Relaxed structures: Ba on InAs(110)

The contact is strained to fit the semiconductor's face, in one or more orientations, and the learned potential PET-MAD chose the terminations. DFT then relaxed each cell, with the semiconductor's middle held.

A periodic cell with two interfaces (As52Ba33In49), relaxed in r2SCAN:
134
Lattice="8.6379 0 0 0 12.2159 0 1.4758 -2.3825 44.1055" pbc="T T T"
In 4.319 0 1.08
In 8.638 0 1.08
As 2.159 1.527 1.08
As 6.478 1.527 1.08
In 4.319 6.108 1.08
In 8.638 6.108 1.08
As 2.159 7.635 1.08
As 6.478 7.635 1.08
In 2.159 3.054 3.239
In 6.478 3.054 3.239
As 4.319 4.581 3.239
As 8.638 4.581 3.239
In 2.159 9.162 3.239
In 6.478 9.162 3.239
As 4.319 10.689 3.239
As 8.638 10.689 3.239
In 4.319 0 5.399
In 8.638 0 5.399
As 2.16 1.527 5.399
As 6.478 1.527 5.399
In 4.319 6.108 5.399
In 8.638 6.108 5.399
As 2.16 7.635 5.399
As 6.478 7.635 5.399
As 8.573 4.482 7.481
In 6.397 2.924 7.646
As 4.333 4.607 7.628
In 2.154 9.12 7.603
In 6.494 9.148 7.574
In 2.178 3.033 7.663
As 4.369 10.908 7.765
As 8.61 10.99 7.771
In 2.189 0.388 8.911
In 6.48 0.391 9.125
In 8.486 5.967 9.634
As 2.093 7.524 9.799
As 6.488 7.725 9.853
In 4.361 5.881 10.024
In 1.873 3.107 10.761
Ba 8.735 10.027 10.829
Ba 4.208 9.8 10.87
As 2.21 0.369 11.596
As 6.398 -0.228 11.729
Ba 5.103 2.747 11.652
As 8.188 4.224 11.705
Ba 2.109 6.142 12.719
Ba 6.588 6.663 12.961
Ba 8.472 1.445 13.479
Ba 4.09 -0.351 14.07
In 1.327 9.185 14.142
As 4.223 8.469 14.435
As 5.219 2.798 15.152
As 0.673 6.959 15.829
As 0.842 -0.782 15.895
Ba 3.607 5.529 16.307
Ba 7.093 9.13 16.351
Ba 7.505 4.583 16.83
Ba 2.609 1.578 17.218
Ba 6.746 0.83 17.318
Ba 2.922 9.375 17.302
Ba 0.982 6.811 19.896
Ba 9.193 11.097 20.513
Ba 5.406 7.057 20.577
Ba 3.441 3.194 20.736
Ba 4.873 -0.826 20.943
Ba 7.744 2.926 21.107
Ba 9.122 5.376 24.368
Ba 2.663 8.946 24.392
Ba 7.17 9.132 24.363
Ba 2.199 1 24.562
Ba 4.78 4.778 24.8
Ba 6.697 0.855 25.428
As 9.253 -1.369 26.157
As 6.934 6.584 26.302
As 2.702 6.435 26.512
As 4.078 2.322 26.886
In 4.904 8.431 27.121
Ba 1.113 3.525 28.107
Ba 9.164 7.952 28.143
Ba 3.295 -0.471 28.281
Ba 5.06 5.358 28.748
In 6.107 2.026 28.856
Ba 7.932 -0.927 29.186
As 1.27 1.249 30.278
As 5.317 -0.096 30.815
In 1.715 6.051 31.199
In 7.539 6.586 31.164
Ba 4.564 8.931 31.319
In 9.537 9.134 31.698
In 2.421 -0.512 31.931
Ba 3.635 2.703 31.924
As 4.257 5.819 31.875
Ba 7.761 3.009 32.062
In 7.304 -1.35 32.704
In 8.048 6.721 34.154
As 6.032 8.581 34.229
In 3.843 6.896 34.337
As 1.565 8.319 34.251
As 5.632 2.108 34.411
As 1.33 2.258 34.38
In 3.395 0.522 34.538
In 7.844 0.623 34.662
In 5.753 3.699 36.5
In 1.416 3.762 36.523
As 3.632 5.307 36.483
As 7.891 5.305 36.465
In 1.506 9.739 36.488
In 5.838 9.796 36.54
As 3.638 -0.957 36.647
As 8.005 -0.952 36.708
In 3.635 0.671 38.707
In 7.954 0.671 38.707
As 1.476 2.199 38.707
As 5.795 2.199 38.707
In 3.635 6.779 38.707
In 7.954 6.779 38.707
As 1.476 8.306 38.707
As 5.795 8.306 38.707
As 3.635 -0.855 40.866
As 7.954 -0.855 40.866
In 1.476 3.725 40.866
In 5.795 3.725 40.866
As 3.635 5.252 40.866
As 7.954 5.252 40.866
In 1.476 9.833 40.866
In 5.795 9.833 40.866
In 3.635 0.671 43.026
In 7.954 0.671 43.026
As 1.476 2.199 43.026
As 5.795 2.199 43.026
In 3.635 6.779 43.026
In 7.954 6.779 43.026
As 1.476 8.306 43.026
As 5.795 8.306 43.026

A periodic cell with two interfaces (As38Ba21In32), relaxed in r2SCAN:
91
Lattice="4.319 6.1079 0 -8.6379 6.1079 0 -2.3583 3.068 39.204" pbc="T T T"
In -4.319 6.108 1.08
In 0 6.108 1.08
As -6.478 7.635 1.08
As -2.16 7.635 1.08
As 2.159 7.635 1.08
In -4.319 12.216 1.08
In -2.16 3.054 3.239
As -4.319 4.581 3.239
As 0 4.581 3.239
In -6.478 9.162 3.239
In -2.159 9.162 3.239
As -4.319 10.689 3.239
In -4.319 6.108 5.399
In 0 6.108 5.399
As -6.478 7.635 5.399
As -2.16 7.635 5.399
As 2.159 7.635 5.399
In -4.319 12.216 5.399
As -4.27 4.427 7.52
In -6.467 9.207 7.532
In -1.927 3.051 7.615
As 0.115 4.741 7.6
In -2.204 9.076 7.624
As -4.285 10.718 7.562
In -4.406 6.524 9.035
As -2.126 7.465 9.834
As -6.547 7.752 9.777
As -1.878 1.994 9.998
In 0.724 5.92 10.005
In -4.184 11.977 9.954
Ba -0.337 9.573 11.219
Ba -4.453 8.762 11.948
Ba -1.338 4.895 12.469
Ba 2.87 6.794 12.846
As -4.284 5.868 13.559
As -0.066 7.497 13.842
As -4.57 10.323 15.201
As -0.571 2.909 15.335
Ba -6.814 6.803 15.278
Ba -2.704 7.718 15.538
Ba -3.614 3.691 15.781
Ba 1.22 5.475 16.009
Ba -4.381 10.004 18.379
Ba -0.429 2.467 18.486
Ba -4.482 5.622 19.953
Ba -0.003 7.013 20.256
Ba -7.918 6.529 22.483
Ba -2.688 8.705 22.733
Ba -7.088 10.421 22.746
As -4.8 6.187 23.078
As -0.078 6.965 23.476
Ba -2.588 3.748 23.694
As -4.519 10.46 24.672
As -8.31 8.462 24.9
In -5.511 8.028 25.118
Ba -6.569 12.729 26.156
Ba -2.097 6.9 26.304
Ba -2.321 11.599 26.756
In -3.641 3.648 27.336
Ba -8.61 9.339 28.006
Ba -4.723 9.195 28.29
In -0.105 6.3 29.218
In -4.848 12.295 29.344
In -4.242 5.759 29.437
As -2.333 7.733 29.446
As 1.805 8.123 29.391
As -6.684 7.299 29.605
As -8.773 10.815 31.518
In -6.718 9.108 31.641
In -2.4 9.186 31.649
As -4.605 10.73 31.572
In -2.3 3.187 31.747
As -4.528 4.56 31.742
In -4.518 6.122 33.805
In -0.199 6.122 33.805
As -6.677 7.649 33.805
As -2.358 7.649 33.805
In -4.518 12.23 33.805
As -6.677 13.757 33.805
In -2.358 3.068 35.965
As -4.518 4.595 35.965
In -6.677 9.176 35.965
In -2.358 9.176 35.965
As -8.837 10.703 35.965
As -4.518 10.703 35.965
In -4.518 6.122 38.124
In -0.199 6.122 38.124
As -6.677 7.649 38.124
As -2.358 7.649 38.124
In -4.518 12.23 38.124
As -6.677 13.757 38.124
